Relaxed structures: P42/mnm ZnF2(100) on R-3c AlF3(01-12)

5 cells of ZnF2(100) on 3 of AlF3(01-12), with [010] along [2-1-10]; the film is strained by +2.4% and −4.3% in the plane and +1.2% along its normal. The learned potential PET-MAD placed the film on the substrate, for up to three pairs of terminations. DFT then relaxed up to 6 Å on each side of the interface, with the rest of the substrate held and the rest of the film rigid, and the same atoms of each slab alone.

The interface (36 Al, 188 F and 40 Zn atoms), relaxed in r2SCAN+rVV10:
264
Lattice="4.7951 0 0 0 14.9908 0 0 0 53.76" pbc="T T F"
F 4.311 1.122 6.888
F 4.311 6.119 6.888
F 4.311 11.115 6.888
F 1.106 4.502 8.214
F 1.106 9.499 8.214
F 1.106 14.496 8.214
F 1.519 2.048 8.269
F 1.519 7.045 8.269
F 1.519 12.041 8.269
Al 0.034 0.986 8.469
Al 0.034 5.983 8.469
Al 0.034 10.98 8.469
Al 2.393 3.463 8.818
Al 2.393 8.46 8.818
Al 2.393 13.457 8.818
F 3.426 4.879 8.931
F 3.426 9.876 8.931
F 3.426 14.873 8.931
F 3.85 2.482 8.98
F 3.85 7.479 8.98
F 3.85 12.476 8.98
F 0.468 0.884 10.323
F 0.468 5.881 10.323
F 0.468 10.877 10.323
F 1.852 3.39 10.462
F 1.852 8.387 10.462
F 1.852 13.384 10.462
F 3.352 1.811 11.764
F 3.835 4.304 11.761
F 3.352 6.808 11.764
F 3.835 9.301 11.761
F 3.352 11.805 11.764
F 3.835 14.298 11.761
Al 0.007 0.793 12.083
Al 0.007 5.79 12.083
Al 0.007 10.787 12.083
Al 2.402 3.288 12.162
Al 2.402 8.285 12.162
Al 2.402 13.282 12.162
F 0.957 2.273 12.48
F 1.441 4.771 12.48
F 0.957 7.269 12.48
F 1.441 9.768 12.48
F 0.957 12.266 12.48
F 1.441 14.765 12.48
F 4.311 0.692 13.859
F 2.882 3.191 13.859
F 4.311 5.689 13.859
F 2.882 8.187 13.859
F 4.311 10.686 13.859
F 2.882 13.184 13.859
F 1.441 1.61 15.238
F 0.957 4.108 15.238
F 1.441 6.607 15.238
F 0.957 9.105 15.238
F 1.441 11.604 15.238
F 0.957 14.102 15.238
Al 0 0.593 15.588
Al 2.398 3.092 15.588
Al 0 5.59 15.588
Al 2.398 8.088 15.588
Al 0 10.587 15.588
Al 2.398 13.085 15.588
F 3.839 2.075 15.937
F 3.354 4.573 15.937
F 3.839 7.072 15.937
F 3.354 9.57 15.937
F 3.839 12.069 15.937
F 3.354 14.567 15.937
F 0.484 0.494 17.316
F 1.913 2.993 17.316
F 0.484 5.491 17.316
F 1.913 7.99 17.316
F 0.484 10.488 17.316
F 1.913 12.987 17.316
F 3.354 1.412 18.695
F 3.839 3.911 18.695
F 3.354 6.409 18.695
F 3.839 8.908 18.695
F 3.354 11.406 18.695
F 3.839 13.905 18.695
Al 0 0.395 19.045
Al 2.398 2.894 19.045
Al 0 5.392 19.045
Al 2.398 7.891 19.045
Al 0 10.389 19.045
Al 2.398 12.888 19.045
F 0.957 1.877 19.394
F 1.441 4.376 19.394
F 0.957 6.874 19.394
F 1.441 9.373 19.394
F 0.957 11.871 19.394
F 1.441 14.369 19.394
F 4.311 0.297 20.773
F 2.882 2.795 20.773
F 4.311 5.293 20.773
F 2.882 7.792 20.773
F 4.311 10.29 20.773
F 2.882 12.789 20.773
F 1.451 1.205 22.148
F 0.954 3.712 22.133
F 1.449 6.211 22.155
F 0.958 8.71 22.166
F 1.445 11.211 22.18
F 0.957 13.706 22.163
Al 0.003 0.202 22.506
Al 2.4 2.699 22.489
Al 0.002 5.195 22.496
Al 2.4 7.691 22.513
Al 4.793 10.193 22.508
Al 2.402 12.697 22.52
F 3.347 4.189 22.845
F 3.848 1.689 22.858
F 3.846 6.681 22.854
F 3.348 9.181 22.852
F 3.847 11.684 22.859
F 3.353 14.182 22.858
F 0.48 0.08 24.239
F 1.892 2.61 24.198
F 0.483 5.1 24.219
F 0.465 10.081 24.246
F 1.939 7.582 24.258
F 1.95 12.622 24.273
F 3.338 1.017 25.549
F 3.879 3.476 25.538
F 3.363 5.981 25.679
F 3.834 8.513 25.674
F 3.344 11.013 25.66
F 3.826 13.55 25.741
Al 2.416 2.507 25.905
Al 0.015 4.957 25.949
Al 4.794 0.048 25.976
Al 2.387 7.474 26.011
Al 4.788 9.995 25.976
Al 2.374 12.51 26.032
F 0.952 1.541 26.255
F 1.496 3.998 26.259
F 0.951 6.435 26.298
F 1.416 8.966 26.339
F 0.928 11.475 26.3
F 1.422 14.02 26.366
F 2.822 2.416 27.649
F 4.327 0.278 27.724
F 4.36 4.611 27.686
F 2.846 7.405 27.721
F 2.795 12.359 27.737
F 4.38 9.924 27.799
F 0.358 7.059 28.749
F 0.335 12.848 28.685
Zn 3.883 8.435 29.145
Zn 3.912 11.435 29.134
Zn 3.833 2.436 29.216
Zn 3.921 5.654 29.236
Zn 3.918 14.225 29.271
F 2.86 9.938 29.944
F 2.969 4.018 30.016
F 2.974 0.868 30.051
F 0.614 2.444 30.344
F 2.904 6.968 30.266
F 2.916 12.898 30.276
F 0.507 5.356 30.687
F 0.448 11.344 30.733
F 0.524 14.513 30.688
F 0.423 8.552 30.762
Zn 1.53 3.956 31.546
Zn 1.397 6.973 31.531
Zn 1.414 12.908 31.547
Zn 1.524 0.942 31.552
Zn 1.535 9.94 31.601
F 2.458 2.448 32.41
F 2.426 5.443 32.52
F 2.447 8.434 32.515
F 2.441 11.441 32.524
F 2.425 14.446 32.526
F 0.031 0.981 32.944
F 0.033 3.906 32.946
F 0.032 6.925 32.99
F 0.034 12.955 32.99
F 0.059 9.943 33.05
Zn 3.886 2.445 33.928
Zn 3.886 5.443 33.928
Zn 3.886 8.441 33.928
Zn 3.886 11.439 33.928
Zn 3.886 14.438 33.928
F 2.957 0.949 34.896
F 2.957 3.948 34.896
F 2.957 6.946 34.896
F 2.957 9.944 34.896
F 2.957 12.942 34.896
F 0.563 2.45 35.326
F 0.563 5.448 35.326
F 0.563 8.446 35.326
F 0.563 11.444 35.326
F 0.563 14.442 35.326
Zn 1.487 0.946 36.298
Zn 1.487 3.945 36.298
Zn 1.487 6.943 36.298
Zn 1.487 9.941 36.298
Zn 1.487 12.939 36.298
F 2.411 2.44 37.271
F 2.411 5.438 37.271
F 2.411 8.436 37.271
F 2.411 11.434 37.271
F 2.411 14.433 37.271
F 0.015 0.941 37.696
F 0.015 3.939 37.696
F 0.015 6.937 37.696
F 0.015 9.935 37.696
F 0.015 12.933 37.696
Zn 3.886 2.445 38.667
Zn 3.886 5.443 38.667
Zn 3.886 8.441 38.667
Zn 3.886 11.439 38.667
Zn 3.886 14.438 38.667
F 2.957 0.949 39.636
F 2.957 3.948 39.636
F 2.957 6.946 39.636
F 2.957 9.944 39.636
F 2.957 12.942 39.636
F 0.563 2.45 40.066
F 0.563 5.448 40.066
F 0.563 8.446 40.066
F 0.563 11.444 40.066
F 0.563 14.442 40.066
Zn 1.487 0.946 41.038
Zn 1.487 3.945 41.038
Zn 1.487 6.943 41.038
Zn 1.487 9.941 41.038
Zn 1.487 12.939 41.038
F 2.432 2.444 41.989
F 2.432 5.442 41.989
F 2.432 8.44 41.989
F 2.432 11.438 41.989
F 2.432 14.436 41.989
F 0.04 0.945 42.466
F 0.04 3.943 42.466
F 0.04 6.941 42.466
F 0.04 9.94 42.466
F 0.04 12.938 42.466
Zn 3.88 2.445 43.41
Zn 3.88 5.444 43.41
Zn 3.88 8.442 43.41
Zn 3.88 11.44 43.41
Zn 3.88 14.438 43.41
F 2.891 0.946 44.323
F 2.891 3.944 44.323
F 2.891 6.942 44.323
F 2.891 9.941 44.323
F 2.891 12.939 44.323
F 0.433 2.444 44.906
F 0.433 5.442 44.906
F 0.433 8.44 44.906
F 0.433 11.438 44.906
F 0.433 14.437 44.906
Zn 1.519 0.944 45.795
Zn 1.519 3.942 45.795
Zn 1.519 6.94 45.795
Zn 1.519 9.938 45.795
Zn 1.519 12.937 45.795
F 2.107 2.443 46.826
F 2.107 5.441 46.826
F 2.107 8.439 46.826
F 2.107 11.438 46.826
F 2.107 14.436 46.826

The strained slab of P42/mnm ZnF2(100) alone (80 F and 40 Zn atoms), relaxed in r2SCAN+rVV10:
120
Lattice="4.7951 0 0 0 14.9908 0 0 0 32" pbc="T T F"
F 4.501 0.944 6.652
F 4.502 3.941 6.652
F 4.502 6.94 6.653
F 4.502 9.938 6.654
F 4.501 12.936 6.652
Zn 3.927 2.443 7.691
Zn 3.927 5.44 7.691
Zn 3.926 8.439 7.691
Zn 3.927 11.437 7.691
Zn 3.927 14.436 7.691
F 2.847 0.943 8.585
F 2.848 3.941 8.585
F 2.846 6.939 8.583
F 2.846 9.938 8.584
F 2.847 12.936 8.583
F 0.508 2.444 9.159
F 0.508 5.443 9.158
F 0.509 8.44 9.156
F 0.508 11.439 9.159
F 0.509 14.436 9.159
Zn 1.497 0.946 10.078
Zn 1.497 3.944 10.078
Zn 1.497 6.942 10.077
Zn 1.496 9.94 10.079
Zn 1.497 12.938 10.078
F 2.454 2.444 11.02
F 2.454 5.443 11.02
F 2.452 8.441 11.022
F 2.453 11.44 11.021
F 2.454 14.437 11.02
F 0.049 0.943 11.5
F 0.053 3.943 11.502
F 0.05 6.94 11.497
F 0.052 9.94 11.501
F 0.05 12.938 11.5
Zn 3.901 2.444 12.45
Zn 3.901 5.442 12.45
Zn 3.901 8.44 12.45
Zn 3.901 11.438 12.45
Zn 3.901 14.437 12.45
F 2.972 0.949 13.418
F 2.972 3.947 13.418
F 2.972 6.945 13.418
F 2.972 9.943 13.418
F 2.972 12.941 13.418
F 0.578 2.449 13.848
F 0.578 5.447 13.848
F 0.578 8.445 13.848
F 0.578 11.443 13.848
F 0.578 14.441 13.848
Zn 1.502 0.946 14.82
Zn 1.502 3.944 14.82
Zn 1.502 6.942 14.82
Zn 1.502 9.94 14.82
Zn 1.502 12.938 14.82
F 2.425 2.439 15.793
F 2.425 5.437 15.793
F 2.425 8.435 15.793
F 2.425 11.434 15.793
F 2.425 14.432 15.793
F 0.029 0.94 16.219
F 0.029 3.938 16.219
F 0.029 6.936 16.219
F 0.029 9.934 16.219
F 0.029 12.932 16.219
Zn 3.901 2.444 17.19
Zn 3.901 5.442 17.19
Zn 3.901 8.44 17.19
Zn 3.901 11.438 17.19
Zn 3.901 14.437 17.19
F 2.972 0.949 18.158
F 2.972 3.947 18.158
F 2.972 6.945 18.158
F 2.972 9.943 18.158
F 2.972 12.941 18.158
F 0.578 2.449 18.588
F 0.578 5.447 18.588
F 0.578 8.445 18.588
F 0.578 11.443 18.588
F 0.578 14.441 18.588
Zn 1.502 0.946 19.56
Zn 1.502 3.944 19.56
Zn 1.502 6.942 19.56
Zn 1.502 9.94 19.56
Zn 1.502 12.938 19.56
F 2.447 2.443 20.511
F 2.447 5.441 20.511
F 2.447 8.439 20.511
F 2.447 11.437 20.511
F 2.447 14.435 20.511
F 0.055 0.944 20.989
F 0.055 3.942 20.989
F 0.055 6.941 20.989
F 0.055 9.939 20.989
F 0.055 12.937 20.989
Zn 3.895 2.444 21.932
Zn 3.895 5.443 21.932
Zn 3.895 8.441 21.932
Zn 3.895 11.439 21.932
Zn 3.895 14.437 21.932
F 2.906 0.945 22.845
F 2.906 3.943 22.845
F 2.906 6.941 22.845
F 2.906 9.94 22.845
F 2.906 12.938 22.845
F 0.448 2.443 23.428
F 0.448 5.441 23.428
F 0.448 8.439 23.428
F 0.448 11.438 23.428
F 0.448 14.436 23.428
Zn 1.534 0.943 24.317
Zn 1.534 3.941 24.317
Zn 1.534 6.939 24.317
Zn 1.534 9.937 24.317
Zn 1.534 12.936 24.317
F 2.122 2.442 25.348
F 2.122 5.44 25.348
F 2.122 8.438 25.348
F 2.122 11.437 25.348
F 2.122 14.435 25.348
